Relaxed crystal structures

Cs4Mn2F11 (I4mm), relaxed in r2SCAN+U:
{"group": "I4mm", "cell": {"a": 6.395, "c": 17.373}, "sites": [["Cs", "4b", 0, 0.5, -0.003], ["Cs", "4b", 0, 0.5, 0.2515], ["Mn", "2a", 0, 0, 0.1191], ["Mn", "2a", 0, 0, 0.875], ["F", "2a", 0, 0, 0.0121], ["F", "2a", 0, 0, 0.2231], ["F", "2a", 0, 0, 0.7612], ["F", "8c", 0.2007, 0.2007, 0.118], ["F", "8c", 0.2049, 0.2049, 0.883]]}

Cs3Mn4F16 (P-1), relaxed in r2SCAN+U:
{"group": "P-1", "cell": {"a": 7.756, "b": 7.756, "c": 8.57, "alpha": 117.03, "beta": 116.93, "gamma": 90}, "sites": [["Cs", "1b", 0, 0, 0.5], ["Cs", "1f", 0.5, 0, 0.5], ["Cs", "1g", 0, 0.5, 0.5], ["Mn", "1a", 0, 0, 0], ["Mn", "1d", 0.5, 0, 0], ["Mn", "1c", 0, 0.5, 0], ["Mn", "1e", 0.5, 0.5, 0], ["F", "2i", 0.1254, 0.1209, 0.273], ["F", "2i", 0.65, 0.1218, 0.2742], ["F", "2i", 0.1245, 0.6529, 0.2742], ["F", "2i", 0.649, 0.6516, 0.2728], ["F", "2i", 0.2401, 0.0508, 0.0149], ["F", "2i", -0.0379, 0.2408, 0.0166], ["F", "2i", 0.2516, 0.4745, 0.0158], ["F", "2i", 0.5493, 0.2508, 0.0162]]}

CsMnF4 (P3), relaxed in r2SCAN+U:
{"group": "P3", "cell": {"a": 7.806, "c": 7.299}, "sites": [["Cs", "1a", 0, 0, 0.17], ["Cs", "1b", "1/3", "2/3", 0.4927], ["Cs", "1c", "2/3", "1/3", 0.5765], ["Mn", "3d", 0.5018, 0.0002, 0.0303], ["F", "3d", 0.4184, 0.2279, 0.9999], ["F", "3d", 0.1904, 0.4225, 0.0656], ["F", "3d", 0.529, 0.0378, 0.2783], ["F", "3d", 0.4758, 0.9622, 0.784]]}

Cs2Mn3F12 (Cm), relaxed in r2SCAN+U:
{"group": "Cm", "cell": {"a": 13.078, "b": 7.397, "c": 7.751, "beta": 120.23}, "sites": [["Cs", "2a", 0.5, 0, 0.5], ["Cs", "2a", 0.1427, 0, 0.3623], ["Mn", "2a", 0.4967, 0, -0.0057], ["Mn", "4b", 0.2457, 0.249, -0.0102], ["F", "2a", 0.2042, 0, -0.0017], ["F", "2a", 0.784, 0, 0.9837], ["F", "4b", 0.418, 0.1752, 0.0528], ["F", "4b", 0.5761, 0.1745, 0.9383], ["F", "2a", 0.6104, 0, 0.2495], ["F", "2a", 0.3814, 0, 0.7385], ["F", "4b", 0.3039, 0.257, 0.2542], ["F", "4b", 0.6855, 0.2685, 0.7248]]}

CsMnF4 (P1), relaxed in r2SCAN+U:
{"group": "P1", "cell": {"a": 7.757, "b": 7.698, "c": 7.083, "alpha": 95.41, "beta": 90.71, "gamma": 120.37}, "sites": [["Cs", "1a", 0.985, 0.971, 0.171], ["Cs", "1a", 0.6668, 0.3417, 0.5103], ["Cs", "1a", 0.3186, 0.6447, 0.5383], ["Mn", "1a", 0.4889, -0.0097, 0.0197], ["Mn", "1a", -0.0103, 0.4861, 0.0187], ["Mn", "1a", 0.4876, 0.4883, 0.0184], ["F", "1a", 0.4164, 0.2291, 0.0833], ["F", "1a", 0.5626, 0.7507, 0.9599], ["F", "1a", 0.762, 0.1869, 0.0871], ["F", "1a", 0.2163, 0.7919, 0.9573], ["F", "1a", 0.7874, 0.542, 0.9484], ["F", "1a", 0.191, 0.4312, 0.0958], ["F", "1a", 0.4552, 0.9481, 0.2687], ["F", "1a", 0.522, 0.035, 0.7728], ["F", "1a", 0.5866, 0.5963, 0.2644], ["F", "1a", 0.3966, 0.3863, 0.773], ["F", "1a", -0.0056, 0.5907, 0.2635], ["F", "1a", 0.9886, 0.3899, 0.7749]]}
